Relaxed surfaces of Ni4MgO8 (R-3m)

Miller indices refer to the conventional cell with roughly a = 5.7 Å, c = 14.4 Å. A slab's termination, or an adsorbate's site, needn't be the most stable one. Unless it was free, the lattice is the bulk crystal's, which may come from another functional.

A (0001) slab (4 Mg, 16 Ni and 32 O atoms, net moment 3.2 μB), relaxed in r2SCAN+U with the first 30 atoms held:
52
Lattice="5.6574 0 0 -2.8287 4.8995 0 0 0 33.6003" pbc="T T F"
O 2.829 1.633 12.039
O 0 1.762 11.98
O -1.303 4.018 11.98
O 1.303 4.018 11.98
Mg 0 0 12.985
Ni 2.829 0 12.985
Ni -1.414 2.45 12.985
Ni 1.414 2.45 12.985
O 0 3.266 13.931
O 1.526 0.881 13.99
O 4.131 0.881 13.99
O 2.829 3.137 13.99
Ni 2.829 1.633 15.395
O 2.829 0.129 16.8
O 1.526 2.385 16.8
O 4.131 2.385 16.8
O 0 0 16.859
Ni 1.414 0.817 17.805
Ni 4.243 0.817 17.805
Mg 0 3.266 17.805
Ni 2.829 3.266 17.805
O 0 1.504 18.81
O 2.829 1.633 18.751
O -1.526 4.147 18.81
O 1.526 4.147 18.81
Ni 0 0 20.215
O 1.303 0.752 21.62
O 4.355 0.752 21.62
O 2.829 3.395 21.62
O 0 3.266 21.679
O 2.829 3.661 7.022
O 0 3.24 7.195
Ni -1.447 4.09 8.103
Ni 1.447 4.09 8.103
Ni 0 1.727 8.208
O 0 0.083 8.994
O 0 4.75 9.141
O -1.341 2.494 9.287
O 1.341 2.494 9.287
Mg 2.829 1.559 9.99
Ni 0 3.25 10.517
Ni 0 1.628 22.62
Mg 2.829 1.635 22.603
Ni -1.42 4.088 22.63
Ni 1.42 4.088 22.63
O 0 0.03 23.6
O 0 4.782 23.642
O -1.301 2.499 23.652
O 1.301 2.499 23.652
Ni 0 3.248 24.928
O -0.648 3.942 26.668
O 0.648 3.942 26.668

A (01-15) slab (10 Mg, 40 Ni and 80 O atoms, net moment 4 μB), relaxed in r2SCAN+U:
130
Lattice="5.6574 0 0 0 18.9645 0 0 0 26.7726" pbc="T T F"
O 0.643 7.305 7.205
O 5.015 7.305 7.205
Ni 2.829 15.771 7.281
O 1.557 17.072 7.679
O 4.1 17.072 7.679
O 2.829 12.032 7.85
O 0 2.717 7.95
O 0 11.892 8.027
O 2.829 2.558 8.114
Ni 1.416 13.136 8.305
Ni 4.242 13.136 8.305
O 2.829 14.331 8.396
Ni 1.402 3.775 8.511
Ni 4.256 3.775 8.511
Ni 0 8.592 8.49
Ni 2.829 18.12 8.451
Mg 0 16.347 8.591
O 0 14.361 8.733
O 0 4.94 8.756
O 2.829 4.854 9.035
O 1.543 0.342 9.242
O 4.115 0.342 9.242
O 1.31 9.778 9.245
O 4.347 9.778 9.245
Mg 0 1.658 9.657
Ni 2.829 1.652 9.727
Ni 0 11.093 9.688
Mg 2.829 11.138 9.67
O 1.277 12.312 10.145
O 4.381 12.312 10.145
O 1.542 2.832 10.244
O 4.115 2.832 10.244
O 0 7.846 10.376
O 0 17.247 10.446
O 2.829 17.356 10.374
O 2.829 7.759 10.512
Ni 0 13.683 10.821
Ni 2.829 4.229 10.937
Ni 1.416 8.951 10.912
Ni 4.241 8.951 10.912
Ni 1.421 18.45 10.901
Ni 4.237 18.45 10.901
O 0 10.111 11.34
O 0 0.576 11.405
O 2.829 0.626 11.358
O 2.829 10.051 11.412
O 1.302 15.068 11.683
O 4.355 15.068 11.683
O 1.52 5.583 11.76
O 4.138 5.583 11.76
Ni 0 16.315 12.122
Mg 0 6.859 12.171
Ni 2.829 6.853 12.161
Mg 2.829 16.332 12.15
O 1.528 8.117 12.573
O 4.13 8.117 12.573
O 1.298 17.595 12.551
O 4.359 17.595 12.551
O 0 13.117 12.837
O 2.829 3.658 12.894
O 0 3.559 13.029
O 2.829 13.031 12.956
Ni 1.414 14.21 13.35
Ni 4.243 14.21 13.35
Ni 0 0 13.386
Ni 1.414 4.755 13.423
Ni 4.243 4.755 13.423
Ni 2.829 9.482 13.386
O 0 15.406 13.744
O 2.829 5.933 13.817
O 0 5.848 13.935
O 2.829 15.306 13.879
O 1.298 1.369 14.222
O 4.359 1.369 14.222
O 1.528 10.847 14.2
O 4.13 10.847 14.2
Mg 2.829 2.633 14.622
Mg 0 12.106 14.601
Ni 2.829 12.111 14.611
Ni 0 2.65 14.651
O 1.52 13.381 15.013
O 4.138 13.381 15.013
O 1.302 3.896 15.09
O 4.355 3.896 15.09
O 0 8.853 15.433
O 2.829 8.914 15.361
O 2.829 18.338 15.414
O 0 18.388 15.368
Ni 2.829 14.736 15.836
Ni 1.421 0.515 15.871
Ni 4.237 0.515 15.871
Ni 1.416 10.014 15.861
Ni 4.241 10.014 15.861
Ni 0 5.281 15.952
O 0 1.717 16.327
O 2.829 11.205 16.261
O 2.829 1.609 16.399
O 0 11.119 16.396
O 1.542 16.132 16.528
O 4.115 16.132 16.528
O 1.277 6.653 16.627
O 4.381 6.653 16.627
Ni 2.829 17.312 17.045
Mg 2.829 7.826 17.103
Ni 0 7.872 17.084
Mg 0 17.306 17.116
O 1.31 9.187 17.528
O 4.347 9.187 17.528
O 1.543 18.623 17.53
O 4.115 18.623 17.53
O 2.829 14.11 17.738
O 0 4.604 18.04
O 0 14.024 18.016
Mg 0 2.617 18.182
Ni 2.829 0.845 18.322
Ni 0 10.373 18.282
Ni 1.402 15.19 18.261
Ni 4.256 15.19 18.261
O 2.829 4.634 18.377
Ni 1.416 5.829 18.468
Ni 4.242 5.829 18.468
O 0 7.072 18.746
O 2.829 16.406 18.658
O 0 16.247 18.822
O 2.829 6.933 18.923
O 1.557 1.892 19.094
O 4.1 1.892 19.094
Ni 2.829 3.194 19.492
O 0.643 11.659 19.568
O 5.015 11.659 19.568

A (01-15) slab (10 Mg, 40 Ni and 80 O atoms, net moment 8 μB), relaxed in r2SCAN+U:
130
Lattice="5.6574 0 0 0 18.9645 0 0 0 26.7726" pbc="T T F"
O 0.634 7.28 7.153
O 5.023 7.28 7.153
Ni 2.829 15.8 7.296
O 1.557 17.1 7.693
O 4.1 17.1 7.693
O 2.829 12.048 7.851
O 0 2.771 7.996
O 0 11.907 8.027
O 2.829 2.588 8.182
Ni 1.416 13.152 8.308
Ni 4.242 13.152 8.308
O 2.829 14.347 8.396
Ni 0 8.596 8.499
Ni 2.829 18.149 8.468
Ni 1.392 3.821 8.567
Ni 4.265 3.821 8.567
Mg 0 16.369 8.598
O 0 14.376 8.741
O 0 4.977 8.786
O 2.829 4.878 9.213
O 1.314 9.789 9.242
O 4.343 9.789 9.242
O 1.542 0.362 9.271
O 4.116 0.362 9.271
Mg 0 1.694 9.697
Ni 0 11.103 9.686
Mg 2.829 11.148 9.668
Ni 2.829 1.669 9.777
O 1.276 12.321 10.147
O 4.381 12.321 10.147
O 1.556 2.841 10.324
O 4.102 2.841 10.324
O 0 7.855 10.368
O 2.829 17.359 10.384
O 2.829 7.77 10.505
O 0 17.246 10.458
Ni 0 13.69 10.823
Ni 1.417 8.96 10.909
Ni 4.241 8.96 10.909
Ni 1.421 18.452 10.917
Ni 4.236 18.452 10.917
Ni 2.829 4.213 10.973
O 0 10.12 11.337
O 0 0.576 11.422
O 2.829 0.613 11.397
O 2.829 10.058 11.413
O 1.527 5.583 11.747
O 4.131 5.583 11.747
O 1.307 15.064 11.697
O 4.351 15.064 11.697
Mg 0 6.856 12.146
Ni 0 16.313 12.131
Ni 2.829 6.858 12.152
Mg 2.829 16.335 12.162
O 1.526 8.118 12.567
O 4.132 8.118 12.567
O 1.296 17.586 12.564
O 4.361 17.586 12.564
O 0 13.114 12.85
O 2.829 3.664 12.863
O 0 3.567 13.018
O 2.829 13.027 12.964
Ni 0 0 13.386
Ni 1.412 4.759 13.414
Ni 4.246 4.759 13.414
Ni 2.829 9.482 13.386
Ni 1.412 14.205 13.359
Ni 4.246 14.205 13.359
O 2.829 5.938 13.808
O 0 15.398 13.755
O 0 5.851 13.923
O 2.829 15.301 13.91
O 1.296 1.379 14.209
O 4.361 1.379 14.209
O 1.526 10.847 14.206
O 4.132 10.847 14.206
Mg 2.829 2.629 14.61
Ni 0 2.652 14.641
Mg 0 12.109 14.627
Ni 2.829 12.107 14.62
O 1.527 13.382 15.025
O 4.131 13.382 15.025
O 1.307 3.9 15.076
O 4.351 3.9 15.076
O 0 8.845 15.436
O 2.829 8.907 15.359
O 0 18.388 15.351
O 2.829 18.351 15.376
Ni 2.829 14.751 15.8
Ni 1.421 0.513 15.855
Ni 4.236 0.513 15.855
Ni 0 5.274 15.949
Ni 1.417 10.004 15.864
Ni 4.241 10.004 15.864
O 0 1.718 16.315
O 2.829 11.195 16.267
O 2.829 1.605 16.388
O 0 11.11 16.404
O 1.556 16.124 16.449
O 4.102 16.124 16.449
O 1.276 6.644 16.626
O 4.381 6.644 16.626
Ni 2.829 17.296 16.995
Mg 2.829 7.816 17.105
Ni 0 7.861 17.087
Mg 0 17.27 17.076
O 1.314 9.175 17.531
O 4.343 9.175 17.531
O 1.542 18.602 17.502
O 4.116 18.602 17.502
O 2.829 14.086 17.56
O 0 4.588 18.032
O 0 13.987 17.986
Mg 0 2.596 18.174
Ni 1.392 15.143 18.206
Ni 4.265 15.143 18.206
Ni 2.829 0.815 18.304
Ni 0 10.368 18.274
O 2.829 4.617 18.377
Ni 1.416 5.812 18.465
Ni 4.242 5.812 18.465
O 2.829 16.376 18.591
O 0 7.057 18.745
O 0 16.194 18.777
O 2.829 6.916 18.921
O 1.557 1.865 19.08
O 4.1 1.865 19.08
Ni 2.829 3.165 19.477
O 0.634 11.684 19.62
O 5.023 11.684 19.62

A (0001) slab (4 Mg, 16 Ni and 32 O atoms), relaxed in r2SCAN+U with the first 26 atoms held:
52
Lattice="5.6574 0 0 -2.8287 4.8995 0 0 0 32.1952" pbc="T T F"
O 2.829 1.633 12.039
O 0 1.762 11.98
O -1.303 4.018 11.98
O 1.303 4.018 11.98
Mg 0 0 12.985
Ni 2.829 0 12.985
Ni -1.414 2.45 12.985
Ni 1.414 2.45 12.985
O 0 3.266 13.931
O 1.526 0.881 13.99
O 4.131 0.881 13.99
O 2.829 3.137 13.99
Ni 2.829 1.633 15.395
O 2.829 0.129 16.8
O 1.526 2.385 16.8
O 4.131 2.385 16.8
O 0 0 16.859
Ni 1.414 0.817 17.805
Ni 4.243 0.817 17.805
Mg 0 3.266 17.805
Ni 2.829 3.266 17.805
O 0 1.504 18.81
O 2.829 1.633 18.751
O -1.526 4.147 18.81
O 1.526 4.147 18.81
Ni 0 0 20.215
O 1.322 0.763 7.305
O 4.335 0.763 7.305
O 0 3.266 7.292
O 2.829 3.373 7.305
Ni 0 1.619 8.23
Ni -1.427 4.09 8.23
Ni 1.427 4.09 8.23
Mg 2.829 1.633 8.323
O 0 0 9.192
O -1.289 2.522 9.264
O 1.289 2.522 9.264
O 0 4.755 9.264
Ni 0 3.266 10.585
O 1.296 0.748 21.643
O 4.362 0.748 21.643
O 2.829 3.404 21.643
O 0 3.266 21.712
Mg 2.829 1.633 22.582
Ni 0 1.61 22.658
Ni -1.434 4.094 22.658
Ni 1.434 4.094 22.658
O 0 0 23.684
O -1.341 2.492 23.704
O 1.341 2.492 23.704
O 0 4.815 23.704
Ni 0 3.266 24.784

A (01-12) slab (6 Mg, 24 Ni and 48 O atoms, net moment 4 μB), relaxed in r2SCAN+U:
78
Lattice="5.6574 0 0 0 11.645 0 0 0 26.7786" pbc="T T F"
O 0 2.527 7.173
O 0 0.19 7.384
Ni 1.397 1.382 7.473
Ni 4.26 1.382 7.473
O 2.829 0.119 7.571
O 2.829 2.62 7.56
O 1.632 7.227 9.1
O 4.026 7.227 9.1
O 1.567 1.232 9.423
O 4.091 1.232 9.423
Ni 2.829 2.86 9.397
Ni 2.829 5.86 9.367
Ni 2.829 8.599 9.384
Mg 0 11.504 9.37
Ni 2.829 11.537 9.431
O 1.514 4.522 9.471
O 4.144 4.522 9.471
Mg 0 6.168 9.457
O 1.562 10.103 9.526
O 4.096 10.103 9.526
O 2.829 3.155 11.262
Ni 1.41 4.383 11.327
Ni 4.247 4.383 11.327
O 2.829 11.301 11.304
O 0 3.112 11.436
O 0 5.601 11.375
O 2.829 5.586 11.368
O 2.829 8.852 11.415
Ni 1.415 10.063 11.408
Ni 4.242 10.063 11.408
O 0 11.272 11.375
O 0 8.826 11.553
O 1.301 4.241 13.186
O 4.357 4.241 13.186
Ni 0 2.934 13.324
Mg 2.829 2.929 13.322
O 1.305 10.043 13.265
O 4.352 10.043 13.265
Ni 0 0 13.389
Ni 0 5.823 13.389
O 1.305 1.602 13.514
O 4.352 1.602 13.514
Ni 0 8.711 13.454
Mg 2.829 8.716 13.457
O 1.301 7.404 13.592
O 4.357 7.404 13.592
O 0 2.819 15.226
O 0 8.533 15.342
O 0 0.373 15.403
Ni 1.415 1.582 15.37
Ni 4.242 1.582 15.37
O 2.829 2.793 15.364
O 0 6.044 15.404
O 2.829 6.059 15.411
O 2.829 0.344 15.474
Ni 1.41 7.262 15.451
Ni 4.247 7.262 15.451
O 2.829 8.49 15.516
Ni 2.829 0.108 17.348
O 1.562 1.542 17.253
O 4.096 1.542 17.253
Mg 0 5.478 17.322
O 1.514 7.123 17.308
O 4.144 7.123 17.308
Mg 0 0.141 17.409
Ni 2.829 3.046 17.395
Ni 2.829 5.785 17.412
Ni 2.829 8.785 17.381
O 1.567 10.414 17.356
O 4.091 10.414 17.356
O 1.632 4.418 17.679
O 4.026 4.418 17.679
O 2.829 9.025 19.218
O 2.829 11.526 19.208
Ni 1.397 10.263 19.305
Ni 4.26 10.263 19.305
O 0 11.456 19.395
O 0 9.118 19.606

A (11-26) slab (12 Mg, 48 Ni and 96 O atoms), relaxed in r2SCAN+U:
156
Lattice="9.7989 0 0 -3.2663 14.8646 0 0 0 25.327" pbc="T T F"
Ni 2.231 12.218 7.221
O 3.397 3.383 7.438
O 1.556 10.437 7.357
O 8.21 3.082 7.509
O -2.641 12.33 7.508
O 2.483 5.835 7.627
Ni 4.005 5.026 7.784
O 0.666 12.868 7.959
O 6.085 13.16 7.978
Ni 3.085 7.567 8.111
O -0.998 9.598 8.13
Ni -0.095 11.201 8.054
Ni 0.156 0.099 8.204
O 5.695 2.107 8.195
Ni 6.627 3.707 8.163
Mg 1.594 4.002 8.218
O 7.209 5.402 8.154
O 3.954 9.291 8.244
O 0.827 1.965 8.312
O -1.898 11.857 8.653
O -0.18 4.352 8.918
O 3.135 11.866 8.865
Ni 4.136 2.669 9.025
O 5.062 4.292 8.998
Ni 2.419 10.121 8.977
Ni 7.267 10.091 8.971
Ni 9.023 2.641 9.088
O 1.688 8.402 9.147
O 8.357 0.866 9.153
O 3.284 0.991 9.197
O 6.483 8.354 9.183
Mg 4.916 12.323 9.415
O 0.893 10.845 9.743
Ni 8.156 5.284 9.849
Mg 6.564 1.571 9.925
O 2.536 3.26 9.885
O 7.54 3.326 9.891
O 3.978 7.349 9.931
Ni 4.852 9.004 9.865
Mg -0.081 9.089 9.891
O 5.714 10.646 9.872
Ni 1.529 12.726 9.869
Ni 1.691 1.611 9.95
O -2.427 14.809 10.035
O -0.896 7.21 10.112
O 2.398 14.601 10.125
O 3.245 9.62 10.616
O 0.051 2.149 10.715
O 4.804 2.2 10.697
Ni 4.105 0.49 10.835
Ni 9.032 0.472 10.846
Ni 2.415 7.944 10.806
Ni 7.316 7.928 10.807
O -1.782 9.626 10.77
O 1.62 6.232 11.013
O 6.645 6.175 10.962
O 0.12 13.639 11.007
O 4.935 13.602 10.986
O 5.736 8.646 11.492
O 2.56 1.244 11.55
O 0.86 8.504 11.639
O 7.444 1.011 11.652
Mg 4.891 6.845 11.71
Ni -0.029 6.864 11.718
Ni 3.269 14.241 11.732
Ni 3.297 3.149 11.763
O -0.902 5.219 11.785
Ni 6.549 10.504 11.777
O 2.389 12.618 11.827
Mg -1.597 14.294 11.819
O 4.007 5.057 11.98
O -2.493 12.449 11.988
O 4.949 0.017 12.46
O 9.684 0.041 12.53
O 8.148 7.448 12.45
O 3.117 7.51 12.481
Ni 2.421 5.799 12.643
Ni 7.335 5.771 12.64
Ni 0.831 13.192 12.687
Ni 5.745 13.164 12.684
O 1.748 4.058 12.797
O 5.049 11.453 12.846
O 6.483 4.081 12.867
O 0.018 11.515 12.877
O 0.86 6.514 13.339
O 4.159 13.907 13.347
Mg -0.036 4.669 13.508
O 5.777 6.345 13.5
Ni 1.616 8.459 13.55
O -0.731 13.745 13.542
Ni 8.135 0.95 13.564
Ni 4.897 4.722 13.595
Ni -1.604 12.099 13.609
Mg 3.275 12.119 13.617
O 3.988 3.088 13.675
O 7.306 10.46 13.688
O 8.872 2.855 13.776
O 2.43 10.318 13.835
O 8.045 5.324 14.32
O 3.231 5.361 14.341
O 6.545 12.731 14.314
O 1.521 12.788 14.364
Ni 2.4 3.627 14.481
Ni 7.327 3.609 14.492
Ni 0.849 11.036 14.52
Ni 5.751 11.019 14.521
O 1.582 1.95 14.612
O 6.628 1.898 14.63
O 0.149 9.338 14.557
O 4.921 9.344 14.711
O 5.768 4.363 15.202
O -0.737 11.753 15.215
O 0.794 4.155 15.292
O 3.892 0.773 15.435
O 8.896 0.839 15.442
Ni -0.058 2.488 15.377
Mg 4.868 2.528 15.402
Mg -1.552 9.874 15.436
O 4.188 11.615 15.396
Ni 6.636 6.237 15.458
O 2.451 8.318 15.455
Ni 3.314 9.959 15.462
Ni 0.009 13.679 15.478
O 7.273 8.119 15.584
Mg 3.25 6.64 15.912
O 8.148 3.107 16.13
O 1.683 10.609 16.144
Ni 2.409 1.458 16.239
O 3.075 3.233 16.174
O 6.477 10.562 16.18
Ni 7.297 1.43 16.302
Ni 5.747 8.842 16.35
O 3.104 14.671 16.329
Ni 0.899 8.872 16.356
O -1.453 14.611 16.409
O 5.031 7.098 16.462
O 0.265 7.107 16.674
O 0.806 2.134 17.015
Mg 0.039 0.096 17.109
O 5.737 1.991 17.132
Ni 1.478 3.999 17.123
O 4.212 9.673 17.083
Ni 4.805 0.392 17.164
O -0.635 9.365 17.197
Ni 5.08 11.396 17.216
O 0.957 13.562 17.173
O 2.081 5.803 17.348
Ni -1.538 7.762 17.273
O 7.5 6.096 17.368
Ni 4.161 13.937 17.543
O 5.683 13.129 17.7
O 3.222 1.017 17.818
O 1.008 6.633 17.819
O 8.035 0.715 17.889
O 6.61 8.527 17.97
Ni 5.935 6.746 18.106
